Relaxed structures from a DFT study of the aqueous cleavage of the Si-O bond of SiH(OSiH3)2-OSiH3 (a cluster model of hydrogen silsesquioxane) by water (helped by H3PO4); 3 further explicit waters

They can include metastable forms and fragments. Learned potentials proposed many of the starting structures.

The reactants' complex (21 H, 11 O, 1 P and 4 Si atoms, singlet), relaxed in B3LYP-D4 in a continuum of water:
37
pbc="F F F"
Si -2.196 -1.888 -0.937
O -0.894 -2.896 -0.852
Si 0.669 -3.211 -0.575
O 1.085 -2.657 0.923
Si 0.538 -2.867 2.489
O 1.637 -2.485 -1.647
Si 1.846 -1.405 -2.879
O -1.749 3.431 0.295
O 2.523 -0.348 0.679
P 1.354 0.709 0.582
O 0.582 0.544 1.937
O 1.922 2.062 0.347
O 0.412 0.195 -0.557
O -1.854 1.328 2.011
O -0.974 1.923 -1.816
O 0.645 4.337 1.099
H -2.056 -0.976 -2.092
H -2.326 -1.114 0.317
H -3.395 -2.738 -1.116
H 0.874 -4.661 -0.625
H 1.505 -2.192 3.377
H 0.487 -4.319 2.78
H -0.813 -2.281 2.624
H 2.5 -2.134 -3.992
H 2.726 -0.303 -2.438
H 0.54 -0.883 -3.34
H -1.307 2.546 -1.118
H -2.437 4.112 0.255
H 2.194 -1.274 0.784
H -0.4 0.851 1.952
H 1.018 5.066 0.581
H -1.921 2.098 1.39
H -2.426 0.641 1.633
H -0.124 0.903 -1.079
H -0.43 2.464 -2.408
H 1.158 3.535 0.828
H -0.913 3.886 0.591

The products' complex (21 H, 11 O, 1 P and 4 Si atoms, singlet), relaxed in B3LYP-D4 in a continuum of water:
37
pbc="F F F"
Si 1.867 -2.638 -1.654
O 1.134 -2.366 -0.211
Si -0.038 -2.347 0.911
O 0.57 -1.665 2.257
Si 1.866 -1.355 3.224
O 0.045 1.829 1.702
Si -0.73 1.86 3.163
O -2.503 3.809 -2.628
O -1.087 0.957 -0.532
P -0.339 1.077 -1.83
O -0.252 2.546 -2.361
O -1.001 0.255 -2.983
O 1.14 0.595 -1.736
O -1.349 -1.521 0.389
O 2.296 0.872 0.53
O -2.1 -1.965 -2.259
H 2.264 -4.067 -1.722
H 0.948 -2.34 -2.775
H 3.078 -1.793 -1.743
H -0.5 -3.712 1.2
H 1.757 -2.193 4.443
H 1.852 0.072 3.611
H 3.127 -1.677 2.516
H 0.23 2.426 4.137
H -1.143 0.504 3.599
H -1.939 2.721 3.09
H -2.998 3.495 -3.402
H -1.141 3.028 -2.466
H -0.45 1.541 0.886
H 3.003 1.535 0.516
H -1.444 -0.628 -2.715
H -1.256 -0.565 0.117
H 1.619 0.728 -0.834
H 1.584 1.255 1.1
H -3.088 3.634 -1.872
H -1.961 -1.949 -1.285
H -3.062 -1.958 -2.384

An intermediate (21 H, 11 O, 1 P and 4 Si atoms, singlet), relaxed in B3LYP-D4 in a continuum of water:
37
pbc="F F F"
Si -1.061 2.136 -3.252
O 0.11 1.857 -2.144
Si 0.141 1.485 -0.474
O -1.505 1.194 -0.345
Si -2.73 1.788 0.602
O 1.102 0.127 -0.639
Si 1.523 -0.666 -2.046
O 2.444 1.44 2.877
O -0.418 -2.806 0.019
P -0.239 -2.606 1.554
O -0.981 -3.87 2.164
O 1.272 -2.881 1.866
O -0.751 -1.313 2.08
O 0.14 1.118 1.521
O -2.188 -1.39 -1.162
O 2.783 -0.829 1.342
H -1.854 0.912 -3.533
H -1.994 3.203 -2.8
H -0.409 2.577 -4.51
H 0.74 2.748 -0.026
H -3.945 1.837 -0.244
H -2.974 0.898 1.759
H -2.388 3.15 1.074
H 0.329 -1.052 -2.828
H 2.43 0.161 -2.873
H 2.247 -1.882 -1.612
H 2.994 2.182 2.58
H 2.813 0.647 2.429
H -1.142 -2.246 -0.448
H -1.002 -3.905 3.136
H 2.227 -0.42 0.635
H 0.979 1.314 2.02
H -0.147 0.195 1.773
H -1.959 -0.454 -0.97
H -2.11 -1.477 -2.125
H 3.623 -1.066 0.919
H 1.901 -2.104 1.681
